Relaxed structures from a DFT study of these cases:
- Ru (P63/mmc)
- pseudomorphic Ru on Ag(110)

They can include metastable forms and reference structures, such as a clean host or a free molecule. Learned potentials proposed many of the starting structures, and made any amorphous part.

Whole layers (Ag11Ru, net moment 2.5 μB), relaxed in r2SCAN+rVV10 with the first 3 atoms held:
12
Lattice="2.8829 0 0 0 4.077 0 0 0 36.4" pbc="T T F"
Ag 0 0 2
Ag 1.441 2.038 3.441
Ag 0 0 4.883
Ag 1.441 2.038 6.327
Ag 0 0 7.772
Ag 1.441 2.038 9.214
Ag 0 0 10.66
Ag 1.441 2.038 12.104
Ag 0 0 13.551
Ag 1.441 2.038 14.97
Ag 0 0 16.54
Ru 1.441 2.038 17.726

Whole layers (Ag11Ru, net moment 2.1 μB), relaxed in PBEsol with the first 3 atoms held:
12
Lattice="2.8668 0 0 0 4.0542 0 0 0 36.1965" pbc="T T F"
Ag 0 0 1.989
Ag 1.433 2.027 3.422
Ag 0 0 4.856
Ag 1.433 2.027 6.289
Ag 0 0 7.723
Ag 1.433 2.027 9.158
Ag 0 0 10.591
Ag 1.433 2.027 12.027
Ag 0 0 13.464
Ag 1.433 2.027 14.869
Ag 0 0 16.442
Ru 1.433 2.027 17.559

Whole layers (Ag11Ru, net moment 2.1 μB), relaxed in rev-vdW-DF2 with the first 3 atoms held:
12
Lattice="2.9051 0 0 0 4.1085 0 0 0 36.6814" pbc="T T F"
Ag 0 0 2.015
Ag 1.453 2.054 3.468
Ag 0 0 4.921
Ag 1.453 2.054 6.375
Ag 0 0 7.827
Ag 1.453 2.054 9.283
Ag 0 0 10.735
Ag 1.453 2.054 12.192
Ag 0 0 13.647
Ag 1.453 2.054 15.072
Ag 0 0 16.664
Ru 1.453 2.054 17.796

Whole layers (Ag11Ru, net moment 2.3 μB), relaxed in RPBE with the first 3 atoms held:
12
Lattice="2.9775 0 0 0 4.2109 0 0 0 37.5954" pbc="T T F"
Ag 0 0 2.066
Ag 1.489 2.105 3.554
Ag 0 0 5.043
Ag 1.488 2.105 6.533
Ag 2.977 0 8.02
Ag 1.487 2.105 9.514
Ag 2.976 0 11
Ag 1.486 2.105 12.497
Ag 2.974 0 13.982
Ag 1.485 2.105 15.45
Ag 2.974 0 17.104
Ru 1.485 2.105 18.221

Whole layers (Ag11Ru2, net moment 1 μB), relaxed in r2SCAN+rVV10 with the first 3 atoms held:
13
Lattice="2.8829 0 0 0 4.077 0 0 0 36.4" pbc="T T F"
Ag 0 0 2
Ag 1.441 2.038 3.441
Ag 0 0 4.883
Ag 1.442 2.038 6.326
Ag 0 0 7.772
Ag 1.442 2.038 9.213
Ag 0 0 10.657
Ag 1.442 2.038 12.109
Ag 0 0 13.529
Ag 1.442 2.038 15.025
Ag 0.001 0 16.346
Ru 1.438 2.038 18.058
Ru 2.879 0 18.956

Whole layers (Ag11Ru2), relaxed in PBEsol with the first 3 atoms held:
13
Lattice="2.8668 0 0 0 4.0542 0 0 0 36.1965" pbc="T T F"
Ag 0 0 1.989
Ag 1.433 2.027 3.422
Ag 0 0 4.856
Ag 1.434 2.027 6.287
Ag 0.001 0 7.726
Ag 1.435 2.027 9.156
Ag 0.002 0 10.594
Ag 1.436 2.027 12.032
Ag 0.004 0 13.45
Ag 1.438 2.027 14.928
Ag 0.005 0 16.25
Ru 1.437 2.027 17.909
Ru 0.002 4.054 18.835

Whole layers (Ag11Ru2), relaxed in rev-vdW-DF2 with the first 3 atoms held:
13
Lattice="2.9051 0 0 0 4.1085 0 0 0 36.6814" pbc="T T F"
Ag 0 0 2.015
Ag 1.453 2.054 3.468
Ag 0 0 4.921
Ag 1.453 2.054 6.373
Ag 0.001 0 7.831
Ag 1.454 2.054 9.281
Ag 0.002 0 10.739
Ag 1.456 2.054 12.199
Ag 0.004 0 13.633
Ag 1.457 2.054 15.137
Ag 0.005 0 16.465
Ru 1.458 2.054 18.15
Ru 0.005 0 19.076

Whole layers (Ag11Ru2, net moment 1.3 μB), relaxed in RPBE with the first 3 atoms held:
13
Lattice="2.9775 0 0 0 4.2109 0 0 0 37.5954" pbc="T T F"
Ag 0 0 2.066
Ag 1.489 2.105 3.554
Ag 0 0 5.043
Ag 1.489 2.105 6.532
Ag 0.001 0 8.026
Ag 1.49 2.105 9.513
Ag 0.002 0 11.007
Ag 1.491 2.105 12.505
Ag 0.003 0 13.973
Ag 1.502 2.105 15.525
Ag 0.011 0 16.871
Ru 1.871 2.105 18.667
Ru 0.79 0 19.439

Whole layers (Ag11Ru2), relaxed in RPBE with the first 3 atoms held:
13
Lattice="2.9775 0 0 0 4.2109 0 0 0 37.5954" pbc="T T F"
Ag 0 0 2.066
Ag 1.489 2.105 3.554
Ag 0 0 5.043
Ag 1.488 2.106 6.532
Ag 2.976 0 8.022
Ag 1.487 2.106 9.511
Ag 2.975 0 11.002
Ag 1.485 2.106 12.495
Ag 2.973 0 13.98
Ag 1.484 2.106 15.473
Ag 2.972 0.001 16.938
Ru 1.483 2.106 18.399
Ru 1.483 0.001 19.466

Whole layers (Ag11Ru2, net moment 0.8 μB), relaxed in r2SCAN+rVV10 with the first 3 atoms held:
13
Lattice="2.8829 0 0 0 4.077 0 0 0 36.4" pbc="T T F"
Ag 0 0 2
Ag 1.441 2.038 3.441
Ag 0 0 4.883
Ag 1.442 2.038 6.326
Ag 0 0 7.772
Ag 1.442 2.038 9.213
Ag 0.001 0 10.656
Ag 1.442 2.038 12.108
Ag 0.001 0 13.528
Ag 1.442 2.038 15.023
Ag 0.001 0 16.343
Ru 1.44 2.038 18.047
Ru 2.882 0 18.953

Whole layers (Ag11Ru2), relaxed in r2SCAN+rVV10 with the first 3 atoms held:
13
Lattice="2.8829 0 0 0 4.077 0 0 0 36.4" pbc="T T F"
Ag 0 0 2
Ag 1.441 2.038 3.441
Ag 0 0 4.883
Ag 1.441 2.038 6.325
Ag 0 0 7.768
Ag 1.441 2.038 9.208
Ag 0 0 10.652
Ag 1.441 2.038 12.095
Ag 0 0 13.534
Ag 1.441 2.038 14.975
Ag 0 0 16.398
Ru 1.441 2.038 17.85
Ru 1.441 0 18.934

Whole layers (Ag11Ru2, net moment 1.7 μB), relaxed in r2SCAN+rVV10 with the first 3 atoms held:
13
Lattice="2.8829 0 0 0 4.077 0 0 0 36.4" pbc="T T F"
Ag 0 0 2
Ag 1.441 2.038 3.441
Ag 0 0 4.883
Ag 1.441 2.038 6.327
Ag 0 0 7.772
Ag 1.441 2.038 9.214
Ag 0 0 10.659
Ag 1.441 2.038 12.11
Ag 0 0 13.528
Ag 1.441 2.038 15.041
Ag 0 0 16.327
Ru 0 2.038 18.131
Ru 1.441 0 18.853

Whole layers (Ag11Ru2), relaxed in r2SCAN+rVV10 with the first 3 atoms held:
13
Lattice="2.8829 0 0 0 4.077 0 0 0 36.4" pbc="T T F"
Ag 0 0 2
Ag 1.441 2.038 3.441
Ag 0 0 4.883
Ag 1.441 2.038 6.325
Ag 0 0 7.771
Ag 1.441 2.038 9.21
Ag 0 0 10.655
Ag 1.441 2.038 12.103
Ag 0 0 13.518
Ag 1.441 2.038 15.034
Ag 0 0 16.299
Ru 0 2.038 18.128
Ru 0 0 19.179

Whole layers (Ag11Ru2, net moment 1.5 μB), relaxed in r2SCAN+rVV10 with the first 3 atoms held:
13
Lattice="2.8829 0 0 0 4.077 0 0 0 36.4" pbc="T T F"
Ag 0 0 2
Ag 1.441 2.038 3.441
Ag 0 0 4.883
Ag 1.443 2.038 6.326
Ag 0.003 0 7.773
Ag 1.446 2.038 9.213
Ag 0.005 0 10.658
Ag 1.448 2.038 12.11
Ag 0.008 0 13.53
Ag 1.453 2.038 15.025
Ag 0.011 0 16.347
Ru 1.6 2.038 18.082
Ru 0.408 0 18.94

Whole layers (Ag11Ru3), relaxed in PBEsol with the first 3 atoms held:
14
Lattice="2.8668 0 0 0 4.0542 0 0 0 36.1965" pbc="T T F"
Ag 0 0 1.989
Ag 1.433 2.027 3.422
Ag 0 0 4.856
Ag 1.433 2.027 6.288
Ag 0 0 7.726
Ag 1.434 2.027 9.156
Ag 0.002 0 10.597
Ag 1.436 2.027 12.027
Ag 0.004 0 13.467
Ag 1.439 2.027 14.897
Ag 0.007 0 16.329
Ru 1.441 2.027 17.756
Ru 0.007 0 19.109
Ru 1.44 2.027 20.084

Whole layers (Ag11Ru3), relaxed in rev-vdW-DF2 with the first 3 atoms held:
14
Lattice="2.9051 0 0 0 4.1085 0 0 0 36.6814" pbc="T T F"
Ag 0 0 2.015
Ag 1.453 2.054 3.468
Ag 0 0 4.921
Ag 1.452 2.054 6.374
Ag 2.904 0 7.831
Ag 1.452 2.054 9.281
Ag 2.904 0 10.74
Ag 1.451 2.054 12.191
Ag 2.904 0 13.648
Ag 1.451 2.054 15.099
Ag 2.903 0 16.548
Ru 1.45 2.054 17.986
Ru 2.902 0 19.353
Ru 1.45 2.054 20.326

Whole layers (Ag11Ru3, net moment 0.9 μB), relaxed in RPBE with the first 3 atoms held:
14
Lattice="2.9775 0 0 0 4.2109 0 0 0 37.5954" pbc="T T F"
Ag 0 0 2.066
Ag 1.489 2.105 3.554
Ag 0 0 5.043
Ag 1.49 2.105 6.533
Ag 0.002 0 8.027
Ag 1.492 2.105 9.513
Ag 0.005 0 11.01
Ag 1.495 2.105 12.498
Ag 0.007 0 13.992
Ag 1.497 2.105 15.481
Ag 0.008 0 16.97
Ru 1.496 2.105 18.424
Ru 0.008 0 19.828
Ru 1.497 2.105 20.741

Whole layers (Ag11Ru3), relaxed in r2SCAN+rVV10 with the first 3 atoms held:
14
Lattice="2.8829 0 0 0 4.077 0 0 0 36.4" pbc="T T F"
Ag 0 0 2
Ag 1.441 2.038 3.441
Ag 0 0 4.883
Ag 1.44 2.038 6.324
Ag 2.88 0 7.768
Ag 1.438 2.038 9.209
Ag 2.878 0 10.65
Ag 1.436 2.038 12.101
Ag 2.877 0 13.518
Ag 1.435 2.038 15.012
Ag 2.877 0 16.343
Ru 1.437 2.038 17.958
Ru 2.878 0 19.02
Ru 2.878 2.038 20.113

Whole layers (Ag11Ru3, net moment 0.6 μB), relaxed in r2SCAN+rVV10 with the first 3 atoms held:
14
Lattice="2.8829 0 0 0 4.077 0 0 0 36.4" pbc="T T F"
Ag 0 0 2
Ag 1.441 2.038 3.441
Ag 0 0 4.883
Ag 1.441 2.038 6.325
Ag 0 0 7.771
Ag 1.441 2.038 9.21
Ag 0 0 10.658
Ag 1.441 2.038 12.098
Ag 0 0 13.541
Ag 1.441 2.038 14.976
Ag 0 0 16.44
Ru 1.441 2.038 17.764
Ru 1.441 0 19.147
Ru 0 2.038 19.87

Whole layers (Ag11Ru3, net moment 1.4 μB), relaxed in r2SCAN+rVV10 with the first 3 atoms held:
14
Lattice="2.8829 0 0 0 4.077 0 0 0 36.4" pbc="T T F"
Ag 0 0 2
Ag 1.441 2.038 3.441
Ag 0 0 4.883
Ag 1.441 2.038 6.326
Ag 0 0 7.77
Ag 1.441 2.038 9.211
Ag 0 0 10.657
Ag 1.441 2.038 12.096
Ag 0 0 13.546
Ag 1.441 2.038 14.97
Ag 0 0 16.46
Ru 1.441 2.038 17.783
Ru 1.441 0 19.269
Ru 1.441 2.038 20.341

Whole layers (Ag11Ru3), relaxed in r2SCAN+rVV10 with the first 3 atoms held:
14
Lattice="2.8829 0 0 0 4.077 0 0 0 36.4" pbc="T T F"
Ag 0 0 2
Ag 1.441 2.038 3.441
Ag 0 0 4.883
Ag 1.441 2.038 6.324
Ag 0 0 7.772
Ag 1.441 2.038 9.211
Ag 0 0 10.655
Ag 1.441 2.038 12.105
Ag 0 0 13.515
Ag 1.441 2.038 15.044
Ag 0 0 16.311
Ru 0 2.038 18.044
Ru 1.441 0 18.961
Ru 1.441 2.038 20.124

Whole layers (Ag11Ru3, net moment 1.4 μB), relaxed in r2SCAN+rVV10 with the first 3 atoms held:
14
Lattice="2.8829 0 0 0 4.077 0 0 0 36.4" pbc="T T F"
Ag 0 0 2
Ag 1.441 2.038 3.441
Ag 0 0 4.883
Ag 1.44 2.038 6.325
Ag 2.88 0 7.772
Ag 1.437 2.038 9.21
Ag 2.877 0 10.66
Ag 1.435 2.038 12.097
Ag 2.875 0 13.545
Ag 1.432 2.038 14.983
Ag 2.872 0 16.414
Ru 1.43 2.038 17.875
Ru 2.872 0 19.216
Ru 1.429 2.038 20.183

Whole layers (Ag11Ru3, net moment 0.4 μB), relaxed in r2SCAN+rVV10 with the first 3 atoms held:
14
Lattice="2.8829 0 0 0 4.077 0 0 0 36.4" pbc="T T F"
Ag 0 0 2
Ag 1.441 2.038 3.441
Ag 0 0 4.883
Ag 1.441 2.038 6.324
Ag 0 0 7.77
Ag 1.441 2.038 9.209
Ag 0 0 10.652
Ag 1.441 2.038 12.105
Ag 0 0 13.51
Ag 1.441 2.038 15.056
Ag 0 0 16.289
Ru 0 2.038 17.994
Ru 0 0 19.334
Ru 1.441 2.038 20.097

Whole layers (Ag11Ru3, net moment 1.8 μB), relaxed in r2SCAN+rVV10 with the first 3 atoms held:
14
Lattice="2.8829 0 0 0 4.077 0 0 0 36.4" pbc="T T F"
Ag 0 0 2
Ag 1.441 2.038 3.441
Ag 0 0 4.883
Ag 1.441 2.038 6.325
Ag 0 0 7.768
Ag 1.441 2.038 9.21
Ag 0 0 10.649
Ag 1.441 2.038 12.103
Ag 0 0 13.509
Ag 1.441 2.038 15.035
Ag 0 0 16.3
Ru 0 2.038 18
Ru 0 0 19.486
Ru 0 2.038 20.581

Whole layers (Ag11Ru3), relaxed in PBEsol with the first 3 atoms held:
14
Lattice="2.8668 0 0 0 4.0542 0 0 0 36.1965" pbc="T T F"
Ag 0 0 1.989
Ag 1.433 2.027 3.422
Ag 0 0 4.856
Ag 1.433 2.027 6.288
Ag 0 0 7.725
Ag 1.433 2.027 9.156
Ag 0 0 10.595
Ag 1.434 2.027 12.025
Ag 0 0 13.463
Ag 1.434 2.027 14.887
Ag 0 0 16.351
Ru 1.433 2.027 17.657
Ru 1.434 0 19.049
Ru 0 2.027 19.771

Whole layers (Ag11Ru3), relaxed in rev-vdW-DF2 with the first 3 atoms held:
14
Lattice="2.9051 0 0 0 4.1085 0 0 0 36.6814" pbc="T T F"
Ag 0 0 2.015
Ag 1.453 2.054 3.468
Ag 0 0 4.921
Ag 1.453 2.054 6.373
Ag 0 0 7.829
Ag 1.453 2.054 9.279
Ag 0 0 10.738
Ag 1.453 2.054 12.188
Ag 0 0 13.644
Ag 1.453 2.054 15.088
Ag 0 0 16.569
Ru 1.453 2.054 17.885
Ru 1.452 0 19.275
Ru 0 2.054 20

Whole layers (Ag11Ru3), relaxed in RPBE with the first 3 atoms held:
14
Lattice="2.9775 0 0 0 4.2109 0 0 0 37.5954" pbc="T T F"
Ag 0 0 2.066
Ag 1.489 2.105 3.554
Ag 0 0 5.043
Ag 1.489 2.105 6.532
Ag 0 0 8.023
Ag 1.489 2.105 9.511
Ag 0 0 11.006
Ag 1.489 2.105 12.493
Ag 0 0 13.986
Ag 1.489 2.105 15.468
Ag 2.977 0 16.992
Ru 1.488 2.105 18.308
Ru 1.489 0 19.676
Ru 0 2.105 20.393

Whole layers (Ag11Ru, net moment 2.1 μB), relaxed in r2SCAN+rVV10 with the first 3 atoms held:
12
Lattice="2.8829 0 0 0 4.077 0 0 0 36.4" pbc="T T F"
Ag 0 0 2
Ag 1.441 2.038 3.441
Ag 0 0 4.883
Ag 1.441 2.038 6.324
Ag 0 0 7.77
Ag 1.441 2.038 9.209
Ag 0 0 10.657
Ag 1.441 2.038 12.091
Ag 0 0 13.548
Ag 1.441 2.038 14.972
Ru 0 0 16.425
Ag 1.441 2.038 17.743

Whole layers (Ag11Ru, net moment 1.5 μB), relaxed in PBEsol with the first 3 atoms held:
12
Lattice="2.8668 0 0 0 4.0542 0 0 0 36.1965" pbc="T T F"
Ag 0 0 1.989
Ag 1.433 2.027 3.422
Ag 0 0 4.856
Ag 1.433 2.027 6.286
Ag 0 0 7.724
Ag 1.433 2.027 9.153
Ag 0 0 10.594
Ag 1.433 2.027 12.017
Ag 0 0 13.466
Ag 1.433 2.027 14.871
Ru 0 0 16.294
Ag 1.433 2.027 17.591

Whole layers (Ag11Ru, net moment 1.7 μB), relaxed in rev-vdW-DF2 with the first 3 atoms held:
12
Lattice="2.9051 0 0 0 4.1085 0 0 0 36.6814" pbc="T T F"
Ag 0 0 2.015
Ag 1.453 2.054 3.468
Ag 0 0 4.921
Ag 1.453 2.054 6.372
Ag 0 0 7.832
Ag 1.453 2.054 9.28
Ag 0 0 10.743
Ag 1.453 2.054 12.185
Ag 0 0 13.656
Ag 1.453 2.054 15.082
Ru 0 0 16.513
Ag 1.453 2.054 17.844

Whole layers (Ag11Ru, net moment 2 μB), relaxed in RPBE with the first 3 atoms held:
12
Lattice="2.9775 0 0 0 4.2109 0 0 0 37.5954" pbc="T T F"
Ag 0 0 2.066
Ag 1.489 2.105 3.554
Ag 0 0 5.043
Ag 1.489 2.105 6.53
Ag 0 0 8.026
Ag 1.489 2.105 9.511
Ag 0 0 11.012
Ag 1.489 2.105 12.489
Ag 0 0 14.002
Ag 1.489 2.105 15.464
Ru 0 0 16.916
Ag 1.489 2.105 18.277
